Relaxed structures from a DFT study of these cases:
- (tert-butyl)phosphine adsorbed on amorphous HfO2 with 6.7 OH per nm²
- the reaction PH2(tBu) → C4H10P* + H* (by P-H scission, with the H going to the surface's O; PH2(tBu) = (tert-butyl)phosphine) on amorphous HfO2 with 6.7 OH per nm²
- the reaction PH2(tBu) → PH(tBu)* + H* (PH2(tBu) = (tert-butyl)phosphine) on amorphous HfO2 with 6.7 OH per nm²
- the reaction O-H* + PH2(tBu) → O-PH(tBu)* + H2 (PH2(tBu) = (tert-butyl)phosphine) on amorphous HfO2 with 6.7 OH per nm²

They can include metastable forms and reference structures, such as a clean host or a free molecule. Learned potentials proposed many of the starting structures, and made any amorphous part.

A slab (C4H25Hf28O63P), relaxed in r2SCAN+rVV10 with the first 49 atoms held:
121
Lattice="11.0452 0 0 -0.3012 10.8186 0 0 0 32.5" pbc="T T F"
H 3.936 6.808 6
O 4.146 7.474 6.655
H 0.503 1.544 7.021
H 2.618 3.776 7.006
O 1.034 0.885 7.479
O 1.971 3.436 7.627
H 6.892 8.544 7.691
O 1.544 9.102 7.87
O 9.528 8.735 8.066
Hf 3.057 7.979 8.209
H 4.377 10.627 8.22
O 2.018 6.307 8.3
O 4.565 9.685 8.312
O 6.901 8.256 8.61
Hf -0.088 9.996 8.558
O 10.165 4.413 8.75
Hf 2.333 1.742 8.914
O 4.261 1.958 8.916
Hf 1.026 4.792 8.981
H 6.879 6.044 8.958
O 9.872 0.572 9.287
O 6.962 5.309 9.578
O 7.57 2.533 9.751
Hf 8.725 8.243 9.782
O 1.72 0.124 9.932
Hf 5.617 9.168 10.042
O 1.548 3.061 10.13
Hf 8.717 4.309 10.109
O 3.958 7.954 10.117
Hf 5.618 2.347 10.356
O 9.403 6.454 10.39
O 10.53 9.066 10.431
O 5.564 0.263 10.567
Hf 8.797 1.012 10.78
O 7.66 9.826 10.836
O 0.983 5.385 10.872
O 5.046 4.194 10.951
O 6.887 7.56 10.973
O 9.74 2.813 11.216
Hf 6.206 5.764 11.69
O 1.466 8.172 11.661
Hf 0.732 10.249 11.7
Hf -0.152 6.857 11.828
Hf 0.517 3.438 11.92
O 7.726 4.499 11.956
O 4.279 2.08 12.061
O 6.846 1.814 12.203
Hf 3.387 7.977 12.179
O 5.192 9.052 12.168
O 9.98 0.156 12.239
O 0.991 1.483 12.34
O 4.173 6.113 12.329
O 2.798 10.167 12.548
Hf 5.174 0.301 12.639
O 10.296 5.037 12.594
Hf 4.025 4.001 12.763
O 9.4 8.09 12.791
Hf 7.372 8.714 12.762
O 2.086 3.877 13.164
O 6.733 6.891 13.475
O 6.68 10.463 13.534
Hf 7.476 3.122 13.61
O 5.77 4.248 13.608
O 0.454 9.897 13.723
O 0.389 6.867 13.919
Hf 10.788 1.059 13.97
O 8.854 1.706 14.201
O -0.08 3.151 14.232
O 3.014 8.108 14.248
O 4.401 0.182 14.518
Hf 10.221 5.146 14.579
Hf 10.152 8.58 14.739
Hf 2.244 10.081 14.748
O 8.281 4.685 14.815
H 5.796 4.861 14.928
O 7.949 8.76 14.856
O 3.193 5.205 15.022
O 1.559 1.227 15.075
O 6.559 1.885 15.113
Hf 7.941 0.159 15.211
Hf 1.857 3.322 15.158
O 3.897 2.868 15.302
Hf 7.417 6.693 15.38
Hf 1.922 6.804 15.38
O 9.656 10.505 15.368
O 9.457 6.827 15.624
O 0.737 5.044 15.826
O 5.879 5.299 15.851
O 0.982 8.616 15.866
Hf 4.92 1.313 16.082
O 6.139 10.622 16.662
O 3.092 10.672 16.704
Hf 4.177 4.662 16.794
H 6.032 9.68 16.895
O 6.63 7.638 16.966
H 9.75 2.832 17.195
O 2.949 6.443 17.181
O 2.325 3.59 17.256
H 2.473 10.724 17.438
P 8.9 1.729 17.467
H 6.038 7.127 17.539
H -0.15 10.731 17.451
O 5.009 2.78 17.629
H 1.659 4.201 17.594
H 3.165 6.908 17.993
H 0.774 1.443 18.092
H 7.929 2.456 18.2
C 0.195 0.548 18.337
H 8.712 9.759 18.371
O 4.907 5.503 18.496
H 5.172 2.762 18.572
C 9.842 0.907 18.852
H 5.686 5.163 18.94
H 0.726 0.004 19.126
C 8.771 10.451 19.215
H 7.75 10.671 19.537
H 10.471 2.758 19.809
H 9.28 9.938 20.035
C 9.954 1.831 20.063
H 8.972 2.086 20.467
H 10.525 1.334 20.854

A slab (C4H25Hf28O63P), relaxed in r2SCAN+rVV10 with the first 49 atoms held:
121
Lattice="11.0452 0 0 -0.3012 10.8186 0 0 0 32.5" pbc="T T F"
H 3.936 6.808 6
O 4.146 7.474 6.655
H 0.503 1.544 7.021
H 2.618 3.776 7.006
O 1.034 0.885 7.479
O 1.971 3.436 7.627
H 6.892 8.544 7.691
O 1.544 9.102 7.87
O 9.528 8.735 8.066
Hf 3.057 7.979 8.209
H 4.377 10.627 8.22
O 2.018 6.307 8.3
O 4.565 9.685 8.312
O 6.901 8.256 8.61
Hf -0.088 9.996 8.558
O 10.165 4.413 8.75
Hf 2.333 1.742 8.914
O 4.261 1.958 8.916
Hf 1.026 4.792 8.981
H 6.879 6.044 8.958
O 9.872 0.572 9.287
O 6.962 5.309 9.578
O 7.57 2.533 9.751
Hf 8.725 8.243 9.782
O 1.72 0.124 9.932
Hf 5.617 9.168 10.042
O 1.548 3.061 10.13
Hf 8.717 4.309 10.109
O 3.958 7.954 10.117
Hf 5.618 2.347 10.356
O 9.403 6.454 10.39
O 10.53 9.066 10.431
O 5.564 0.263 10.567
Hf 8.797 1.012 10.78
O 7.66 9.826 10.836
O 0.983 5.385 10.872
O 5.046 4.194 10.951
O 6.887 7.56 10.973
O 9.74 2.813 11.216
Hf 6.206 5.764 11.69
O 1.466 8.172 11.661
Hf 0.732 10.249 11.7
Hf -0.152 6.857 11.828
Hf 0.517 3.438 11.92
O 7.726 4.499 11.956
O 4.279 2.08 12.061
O 6.846 1.814 12.203
Hf 3.387 7.977 12.179
O 5.192 9.052 12.168
O 9.975 0.157 12.242
O 0.99 1.481 12.339
O 4.173 6.113 12.33
O 2.797 10.168 12.548
Hf 5.173 0.3 12.638
O 10.295 5.038 12.59
Hf 4.026 4 12.766
O 9.4 8.089 12.794
Hf 7.373 8.714 12.763
O 2.086 3.88 13.161
O 6.73 6.893 13.475
O 6.68 10.464 13.538
Hf 7.479 3.121 13.612
O 5.772 4.246 13.607
O 0.452 9.896 13.722
O 0.388 6.867 13.919
Hf 10.785 1.058 13.969
O 8.854 1.706 14.218
O -0.08 3.152 14.222
O 3.014 8.109 14.247
O 4.402 0.183 14.516
Hf 10.22 5.148 14.574
Hf 10.152 8.581 14.744
Hf 2.243 10.081 14.748
O 8.28 4.69 14.802
H 5.798 4.854 14.927
O 7.947 8.761 14.858
O 3.192 5.211 15.018
O 1.559 1.228 15.071
O 6.567 1.889 15.129
Hf 7.932 0.157 15.217
Hf 1.855 3.32 15.153
O 3.896 2.871 15.285
Hf 7.415 6.692 15.38
Hf 1.919 6.805 15.378
O 9.655 10.505 15.368
O 9.456 6.825 15.625
O 0.733 5.042 15.824
O 5.881 5.29 15.85
O 0.984 8.616 15.864
Hf 4.916 1.319 16.079
O 6.133 10.635 16.668
O 3.093 10.671 16.7
Hf 4.17 4.669 16.789
H 6.024 9.696 16.911
H 10.462 2.104 17.005
O 6.621 7.627 16.964
O 2.324 3.591 17.246
O 2.94 6.444 17.182
H 2.478 10.723 17.436
P 9.294 1.469 17.498
H 7.475 3.731 17.516
H 6.031 7.115 17.537
O 4.987 2.788 17.622
H 1.657 4.203 17.579
H 9.091 4.439 17.636
H 3.156 6.911 17.993
C 8.303 3.93 18.2
H 9.976 0.484 18.252
O 4.908 5.506 18.49
H 5.184 2.791 18.559
C 8.834 2.655 18.859
H 5.696 5.158 18.913
H 6.924 1.619 19.049
H 7.965 4.628 18.975
H 10.83 3.463 19.172
C 7.738 1.973 19.684
C 10.033 2.985 19.745
H 8.129 1.109 20.226
H 10.444 2.089 20.215
H 7.335 2.676 20.421
H 9.73 3.676 20.539

A slab (C4H25Hf28O63P), relaxed in r2SCAN+rVV10 with the first 49 atoms held:
121
Lattice="11.0452 0 0 -0.3012 10.8186 0 0 0 32.5" pbc="T T F"
H 3.936 6.808 6
O 4.146 7.474 6.655
H 0.503 1.544 7.021
H 2.618 3.776 7.006
O 1.034 0.885 7.479
O 1.971 3.436 7.627
H 6.892 8.544 7.691
O 1.544 9.102 7.87
O 9.528 8.735 8.066
Hf 3.057 7.979 8.209
H 4.377 10.627 8.22
O 2.018 6.307 8.3
O 4.565 9.685 8.312
O 6.901 8.256 8.61
Hf -0.088 9.996 8.558
O 10.165 4.413 8.75
Hf 2.333 1.742 8.914
O 4.261 1.958 8.916
Hf 1.026 4.792 8.981
H 6.879 6.044 8.958
O 9.872 0.572 9.287
O 6.962 5.309 9.578
O 7.57 2.533 9.751
Hf 8.725 8.243 9.782
O 1.72 0.124 9.932
Hf 5.617 9.168 10.042
O 1.548 3.061 10.13
Hf 8.717 4.309 10.109
O 3.958 7.954 10.117
Hf 5.618 2.347 10.356
O 9.403 6.454 10.39
O 10.53 9.066 10.431
O 5.564 0.263 10.567
Hf 8.797 1.012 10.78
O 7.66 9.826 10.836
O 0.983 5.385 10.872
O 5.046 4.194 10.951
O 6.887 7.56 10.973
O 9.74 2.813 11.216
Hf 6.206 5.764 11.69
O 1.466 8.172 11.661
Hf 0.732 10.249 11.7
Hf -0.152 6.857 11.828
Hf 0.517 3.438 11.92
O 7.726 4.499 11.956
O 4.279 2.08 12.061
O 6.846 1.814 12.203
Hf 3.387 7.977 12.179
O 5.192 9.052 12.168
O 9.964 0.163 12.258
O 0.983 1.48 12.341
O 4.174 6.113 12.33
Hf 5.153 0.3 12.636
O 10.297 5.037 12.594
O 2.797 10.179 12.55
Hf 7.382 8.696 12.747
Hf 4.026 4.003 12.77
O 9.408 8.091 12.794
O 2.086 3.878 13.158
O 6.735 6.885 13.468
O 6.691 10.459 13.491
Hf 7.484 3.127 13.603
O 5.777 4.244 13.606
O 0.453 9.905 13.729
O 0.396 6.868 13.917
Hf 10.791 1.062 13.989
O 8.861 1.721 14.247
O -0.07 3.155 14.233
O 3.02 8.111 14.242
O 4.437 0.147 14.532
Hf 10.229 5.153 14.579
O 8.287 4.696 14.806
Hf 10.161 8.596 14.753
O 7.94 8.763 14.841
Hf 2.252 10.088 14.761
H 5.801 4.87 14.916
O 3.202 5.197 15.014
Hf 7.915 0.133 15.143
O 1.57 1.225 15.075
O 6.568 1.87 15.092
Hf 1.867 3.33 15.158
O 3.897 2.852 15.276
Hf 7.427 6.694 15.381
Hf 1.937 6.802 15.375
O 9.63 10.52 15.394
O 9.468 6.839 15.618
O 0.745 5.05 15.83
O 5.887 5.31 15.836
O 0.995 8.62 15.86
Hf 4.929 1.335 16.088
O 3.117 10.687 16.71
O 6.248 10.712 16.718
Hf 4.203 4.668 16.804
H 8.221 2.647 16.935
H 9.984 2.729 16.946
O 6.675 7.616 16.987
H 6.146 9.789 17.015
O 2.355 3.594 17.244
O 2.977 6.465 17.162
C 9.108 2.463 17.549
H 2.514 10.752 17.455
O 5.057 2.817 17.59
H 1.697 4.204 17.599
H 6.106 7.101 17.58
H 9.184 1.395 17.781
H 9.808 5.103 17.833
H 8.042 4.968 17.866
H 3.181 6.925 17.98
H 5.66 2.855 18.355
C 8.955 4.793 18.444
O 4.928 5.526 18.489
C 9.087 3.314 18.821
H 0.192 3.317 19.036
H 5.547 5.066 19.061
H 8.927 5.437 19.326
C 10.355 3.075 19.637
P 7.545 2.86 19.77
H 10.442 2.029 19.938
H 7.921 1.575 20.238
H 10.376 3.694 20.536
H 7.829 3.522 20.992

A slab (C4H25Hf28O63P), relaxed in r2SCAN+rVV10 with the first 49 atoms held:
121
Lattice="11.0452 0 0 -0.3012 10.8186 0 0 0 32.5" pbc="T T F"
H 3.936 6.808 6
O 4.146 7.474 6.655
H 0.503 1.544 7.021
H 2.618 3.776 7.006
O 1.034 0.885 7.479
O 1.971 3.436 7.627
H 6.892 8.544 7.691
O 1.544 9.102 7.87
O 9.528 8.735 8.066
Hf 3.057 7.979 8.209
H 4.377 10.627 8.22
O 2.018 6.307 8.3
O 4.565 9.685 8.312
O 6.901 8.256 8.61
Hf -0.088 9.996 8.558
O 10.165 4.413 8.75
Hf 2.333 1.742 8.914
O 4.261 1.958 8.916
Hf 1.026 4.792 8.981
H 6.879 6.044 8.958
O 9.872 0.572 9.287
O 6.962 5.309 9.578
O 7.57 2.533 9.751
Hf 8.725 8.243 9.782
O 1.72 0.124 9.932
Hf 5.617 9.168 10.042
O 1.548 3.061 10.13
Hf 8.717 4.309 10.109
O 3.958 7.954 10.117
Hf 5.618 2.347 10.356
O 9.403 6.454 10.39
O 10.53 9.066 10.431
O 5.564 0.263 10.567
Hf 8.797 1.012 10.78
O 7.66 9.826 10.836
O 0.983 5.385 10.872
O 5.046 4.194 10.951
O 6.887 7.56 10.973
O 9.74 2.813 11.216
Hf 6.206 5.764 11.69
O 1.466 8.172 11.661
Hf 0.732 10.249 11.7
Hf -0.152 6.857 11.828
Hf 0.517 3.438 11.92
O 7.726 4.499 11.956
O 4.279 2.08 12.061
O 6.846 1.814 12.203
Hf 3.387 7.977 12.179
O 5.192 9.052 12.168
O 9.981 0.155 12.238
O 0.992 1.482 12.339
O 4.174 6.114 12.333
O 2.799 10.168 12.548
Hf 5.172 0.3 12.64
O 10.296 5.038 12.594
Hf 4.026 4.001 12.763
O 9.4 8.09 12.792
Hf 7.372 8.714 12.762
O 2.086 3.879 13.163
O 6.732 6.891 13.475
O 6.68 10.463 13.534
Hf 7.477 3.121 13.61
O 5.77 4.249 13.607
O 0.454 9.897 13.723
O 0.389 6.868 13.92
Hf 10.788 1.058 13.969
O 8.854 1.705 14.198
O -0.08 3.151 14.228
O 3.014 8.108 14.248
O 4.402 0.179 14.519
Hf 10.22 5.147 14.578
Hf 10.152 8.58 14.739
O 8.281 4.685 14.815
Hf 2.244 10.081 14.751
H 5.797 4.86 14.928
O 7.948 8.761 14.856
O 3.195 5.207 15.022
O 1.559 1.228 15.074
O 6.56 1.885 15.112
Hf 7.939 0.159 15.211
Hf 1.857 3.321 15.157
O 3.896 2.868 15.3
Hf 7.416 6.693 15.38
Hf 1.922 6.804 15.38
O 9.655 10.506 15.368
O 9.456 6.828 15.623
O 0.737 5.043 15.824
O 5.88 5.298 15.85
O 0.983 8.617 15.866
Hf 4.921 1.315 16.082
O 6.14 10.627 16.665
O 3.09 10.676 16.706
Hf 4.177 4.664 16.794
H 6.033 9.685 16.901
O 6.629 7.638 16.965
H 9.797 2.838 17.09
O 2.946 6.443 17.182
O 2.326 3.588 17.254
P 8.924 1.776 17.439
H 2.469 10.735 17.437
H 6.035 7.128 17.536
H -0.189 10.73 17.475
O 5.012 2.785 17.625
H 1.66 4.199 17.594
H 3.161 6.91 17.993
H 0.81 1.434 18.054
H 7.985 2.571 18.141
C 0.196 0.574 18.338
O 4.908 5.509 18.494
H 8.67 9.87 18.532
H 5.209 2.773 18.562
C 9.869 1.017 18.857
H 5.691 5.175 18.937
H 0.715 0.034 19.138
C 8.764 10.618 19.323
H 8.058 0.076 19.644
H 10.58 2.907 19.668
C 10.042 2.016 19.998
H 9.272 10.15 20.171
H 9.079 2.33 20.407
H 10.62 1.557 20.807

A slab (C4H25Hf28O63P), relaxed in r2SCAN+rVV10 with the first 49 atoms held:
121
Lattice="11.0452 0 0 -0.3012 10.8186 0 0 0 32.5" pbc="T T F"
H 3.936 6.808 6
O 4.146 7.474 6.655
H 0.503 1.544 7.021
H 2.618 3.776 7.006
O 1.034 0.885 7.479
O 1.971 3.436 7.627
H 6.892 8.544 7.691
O 1.544 9.102 7.87
O 9.528 8.735 8.066
Hf 3.057 7.979 8.209
H 4.377 10.627 8.22
O 2.018 6.307 8.3
O 4.565 9.685 8.312
O 6.901 8.256 8.61
Hf -0.088 9.996 8.558
O 10.165 4.413 8.75
Hf 2.333 1.742 8.914
O 4.261 1.958 8.916
Hf 1.026 4.792 8.981
H 6.879 6.044 8.958
O 9.872 0.572 9.287
O 6.962 5.309 9.578
O 7.57 2.533 9.751
Hf 8.725 8.243 9.782
O 1.72 0.124 9.932
Hf 5.617 9.168 10.042
O 1.548 3.061 10.13
Hf 8.717 4.309 10.109
O 3.958 7.954 10.117
Hf 5.618 2.347 10.356
O 9.403 6.454 10.39
O 10.53 9.066 10.431
O 5.564 0.263 10.567
Hf 8.797 1.012 10.78
O 7.66 9.826 10.836
O 0.983 5.385 10.872
O 5.046 4.194 10.951
O 6.887 7.56 10.973
O 9.74 2.813 11.216
Hf 6.206 5.764 11.69
O 1.466 8.172 11.661
Hf 0.732 10.249 11.7
Hf -0.152 6.857 11.828
Hf 0.517 3.438 11.92
O 7.726 4.499 11.956
O 4.279 2.08 12.061
O 6.846 1.814 12.203
Hf 3.387 7.977 12.179
O 5.192 9.052 12.168
O 9.965 0.161 12.256
O 0.985 1.479 12.341
O 4.173 6.113 12.329
Hf 5.151 0.299 12.635
O 10.298 5.039 12.594
O 2.798 10.178 12.55
Hf 7.384 8.695 12.745
Hf 4.027 4.002 12.77
O 9.408 8.091 12.793
O 2.087 3.879 13.159
O 6.732 6.887 13.467
O 6.69 10.458 13.488
Hf 7.485 3.128 13.603
O 5.776 4.242 13.607
O 0.453 9.905 13.73
O 0.394 6.872 13.92
Hf 10.791 1.062 13.987
O 8.861 1.719 14.242
O -0.071 3.155 14.226
O 3.02 8.113 14.243
O 4.435 0.157 14.532
Hf 10.231 5.154 14.579
O 8.285 4.703 14.793
Hf 10.162 8.594 14.755
O 7.944 8.763 14.837
Hf 2.253 10.087 14.761
H 5.803 4.866 14.921
O 3.208 5.201 15.017
Hf 7.915 0.129 15.138
O 1.566 1.227 15.079
O 6.578 1.871 15.106
Hf 1.865 3.329 15.159
O 3.897 2.852 15.279
Hf 7.425 6.694 15.378
Hf 1.937 6.8 15.377
O 9.631 10.522 15.397
O 9.467 6.836 15.626
O 0.753 5.049 15.822
O 5.889 5.308 15.84
O 0.997 8.622 15.862
Hf 4.932 1.341 16.091
O 3.121 10.688 16.71
O 6.242 10.696 16.705
Hf 4.201 4.673 16.807
H 10.114 2.439 16.935
H 8.371 2.77 16.923
O 6.666 7.624 16.976
H 6.143 9.769 16.994
O 2.365 3.574 17.244
O 2.964 6.462 17.17
C 9.308 2.976 17.45
H 9.505 4.049 17.363
H 2.526 10.736 17.463
O 5.088 2.825 17.594
H 1.696 4.143 17.644
H 6.092 7.111 17.567
H 3.174 6.922 17.986
H 5.742 2.907 18.307
H 9.871 0.514 18.491
H 8.116 0.724 18.525
O 4.921 5.541 18.486
C 9.265 2.541 18.914
C 9.051 1.028 19.001
H 5.58 5.094 19.024
H 0.365 2.437 19.123
C 10.565 2.935 19.611
H 10.733 4.014 19.558
P 7.769 3.372 19.67
H 8.271 4.697 19.743
H 9.031 0.684 20.038
H 10.562 2.644 20.662
H 8.008 3.083 21.038

A slab (C4H25Hf28O63P), relaxed in r2SCAN+rVV10 with the first 49 atoms held:
121
Lattice="11.0452 0 0 -0.3012 10.8186 0 0 0 32.5" pbc="T T F"
H 3.936 6.808 6
O 4.146 7.474 6.655
H 0.503 1.544 7.021
H 2.618 3.776 7.006
O 1.034 0.885 7.479
O 1.971 3.436 7.627
H 6.892 8.544 7.691
O 1.544 9.102 7.87
O 9.528 8.735 8.066
Hf 3.057 7.979 8.209
H 4.377 10.627 8.22
O 2.018 6.307 8.3
O 4.565 9.685 8.312
O 6.901 8.256 8.61
Hf -0.088 9.996 8.558
O 10.165 4.413 8.75
Hf 2.333 1.742 8.914
O 4.261 1.958 8.916
Hf 1.026 4.792 8.981
H 6.879 6.044 8.958
O 9.872 0.572 9.287
O 6.962 5.309 9.578
O 7.57 2.533 9.751
Hf 8.725 8.243 9.782
O 1.72 0.124 9.932
Hf 5.617 9.168 10.042
O 1.548 3.061 10.13
Hf 8.717 4.309 10.109
O 3.958 7.954 10.117
Hf 5.618 2.347 10.356
O 9.403 6.454 10.39
O 10.53 9.066 10.431
O 5.564 0.263 10.567
Hf 8.797 1.012 10.78
O 7.66 9.826 10.836
O 0.983 5.385 10.872
O 5.046 4.194 10.951
O 6.887 7.56 10.973
O 9.74 2.813 11.216
Hf 6.206 5.764 11.69
O 1.466 8.172 11.661
Hf 0.732 10.249 11.7
Hf -0.152 6.857 11.828
Hf 0.517 3.438 11.92
O 7.726 4.499 11.956
O 4.279 2.08 12.061
O 6.846 1.814 12.203
Hf 3.387 7.977 12.179
O 5.192 9.052 12.168
O 9.958 0.165 12.263
O 0.981 1.479 12.34
O 4.171 6.113 12.328
O 2.796 10.18 12.55
Hf 5.154 0.299 12.635
O 10.298 5.038 12.594
Hf 7.383 8.695 12.747
Hf 4.025 4 12.769
O 9.409 8.092 12.796
O 2.085 3.88 13.16
O 6.734 6.888 13.466
O 6.691 10.458 13.491
Hf 7.483 3.128 13.606
O 5.776 4.248 13.601
O 0.452 9.906 13.729
O 0.398 6.867 13.918
Hf 10.789 1.063 13.99
O -0.072 3.154 14.229
O 3.02 8.113 14.243
O 8.861 1.727 14.264
O 4.437 0.154 14.53
Hf 10.232 5.152 14.579
O 8.285 4.705 14.788
Hf 10.162 8.598 14.755
O 7.94 8.76 14.843
Hf 2.254 10.091 14.76
H 5.783 4.894 14.891
O 3.201 5.206 15.015
Hf 7.911 0.132 15.144
O 1.568 1.225 15.073
O 6.567 1.873 15.094
Hf 1.864 3.329 15.157
O 3.894 2.856 15.255
Hf 7.435 6.696 15.38
Hf 1.934 6.804 15.374
O 9.627 10.521 15.395
O 9.476 6.838 15.619
O 0.752 5.04 15.827
O 5.869 5.336 15.813
O 0.995 8.624 15.861
Hf 4.926 1.35 16.083
O 3.121 10.696 16.708
O 6.248 10.726 16.717
Hf 4.204 4.688 16.796
O 6.719 7.587 17.019
H 6.146 9.814 17.042
O 2.394 3.56 17.243
O 2.96 6.466 17.168
H 9.347 3.55 17.317
H 7.934 5.08 17.509
H 2.524 10.742 17.459
O 5.131 2.853 17.575
H 6.128 7.077 17.597
H 1.733 4.111 17.677
H 5.982 2.966 18.029
H 3.165 6.922 17.988
P 8.306 3.912 18.216
H -0.13 5.422 18.197
H 9.653 6.62 18.441
O 4.926 5.56 18.479
C 10.231 5.839 18.94
H 5.497 5.086 19.087
C 9.32 4.767 19.537
H 10.866 3.231 19.587
H 10.825 6.304 19.734
H 7.707 6.162 19.988
C 10.147 3.704 20.261
C 8.318 5.412 20.499
H 9.517 2.921 20.689
H 7.656 4.669 20.951
H 10.711 4.168 21.076
H 8.855 5.918 21.307

A slab (C4H25Hf28O63P), relaxed in r2SCAN+rVV10 with the first 49 atoms held:
121
Lattice="11.0452 0 0 -0.3012 10.8186 0 0 0 32.5" pbc="T T F"
H 3.936 6.808 6
O 4.146 7.474 6.655
H 0.503 1.544 7.021
H 2.618 3.776 7.005
O 1.034 0.885 7.479
O 1.971 3.436 7.627
H 6.892 8.544 7.691
O 1.544 9.102 7.87
O 9.528 8.735 8.066
Hf 3.057 7.979 8.209
H 4.377 10.627 8.22
O 2.018 6.307 8.3
O 4.565 9.685 8.312
O 6.901 8.256 8.61
Hf -0.088 9.996 8.558
O 10.165 4.413 8.75
Hf 2.333 1.742 8.914
O 4.261 1.958 8.916
Hf 1.026 4.792 8.981
H 6.879 6.044 8.958
O 9.872 0.572 9.287
O 6.962 5.309 9.578
O 7.57 2.533 9.751
Hf 8.725 8.243 9.782
O 1.72 0.124 9.932
Hf 5.617 9.168 10.042
O 1.548 3.061 10.13
Hf 8.717 4.309 10.109
O 3.958 7.954 10.117
Hf 5.618 2.347 10.356
O 9.403 6.454 10.39
O 10.53 9.066 10.431
O 5.564 0.263 10.567
Hf 8.797 1.012 10.78
O 7.66 9.826 10.836
O 0.983 5.385 10.872
O 5.046 4.194 10.951
O 6.887 7.56 10.973
O 9.74 2.813 11.216
Hf 6.206 5.764 11.69
O 1.466 8.172 11.661
Hf 0.732 10.249 11.7
Hf -0.152 6.857 11.828
Hf 0.517 3.438 11.92
O 7.726 4.499 11.956
O 4.279 2.08 12.061
O 6.846 1.814 12.203
Hf 3.387 7.977 12.179
O 5.192 9.052 12.168
O 9.942 0.163 12.262
O 0.969 1.475 12.343
O 4.174 6.115 12.333
O 2.795 10.172 12.544
O 10.303 5.037 12.587
Hf 5.157 0.304 12.665
Hf 7.383 8.732 12.749
Hf 4.021 4 12.759
O 9.403 8.091 12.804
O 2.087 3.861 13.181
O 6.75 6.88 13.453
O 6.669 10.446 13.537
Hf 7.463 3.085 13.616
O 5.764 4.24 13.61
O 0.446 9.901 13.724
O 0.403 6.861 13.907
Hf 10.762 1.056 13.988
O -0.086 3.15 14.233
O 8.84 1.704 14.306
O 3.049 8.135 14.258
O 4.353 0.262 14.526
Hf 10.256 5.134 14.569
O 8.278 4.73 14.737
Hf 10.169 8.579 14.758
Hf 2.236 10.137 14.763
H 5.789 4.869 14.889
O 7.929 8.701 14.882
O 3.233 5.211 15.013
O 1.529 1.226 15.087
O 6.508 1.875 15.057
Hf 1.88 3.305 15.188
Hf 7.93 0.104 15.264
Hf 7.463 6.618 15.288
O 3.883 2.848 15.387
Hf 1.94 6.819 15.357
O 9.641 10.481 15.379
O 9.475 6.802 15.626
H 5.295 9.641 15.58
O 0.773 5.059 15.805
O 5.893 5.33 15.81
O 0.98 8.604 15.859
Hf 5 1.317 16.201
O 5.821 10.136 16.225
H 9.219 3.051 16.6
O 3.061 10.712 16.716
Hf 4.178 4.71 16.787
O 6.602 7.518 17.081
H 6.33 8.462 17.051
O 2.959 6.495 17.163
O 2.33 3.668 17.275
H 7.875 3.841 17.412
H 2.441 10.777 17.447
C 8.851 3.373 17.578
H 1.642 4.265 17.594
H 5.964 6.942 17.63
H 10.483 1.158 17.666
O 4.96 2.918 17.65
P 7.515 0.978 17.805
H 9.535 4.131 17.977
H 3.137 6.987 17.968
H 5.647 2.794 18.314
O 5.097 5.771 18.342
C 8.765 2.182 18.534
C 10.139 1.516 18.64
H 7.354 10.69 18.681
H 5.702 5.325 18.939
H 10.876 2.231 19.025
H 10.112 0.661 19.319
C 8.313 2.658 19.915
H 7.355 3.184 19.866
H 9.051 3.35 20.338
H 8.196 1.822 20.608
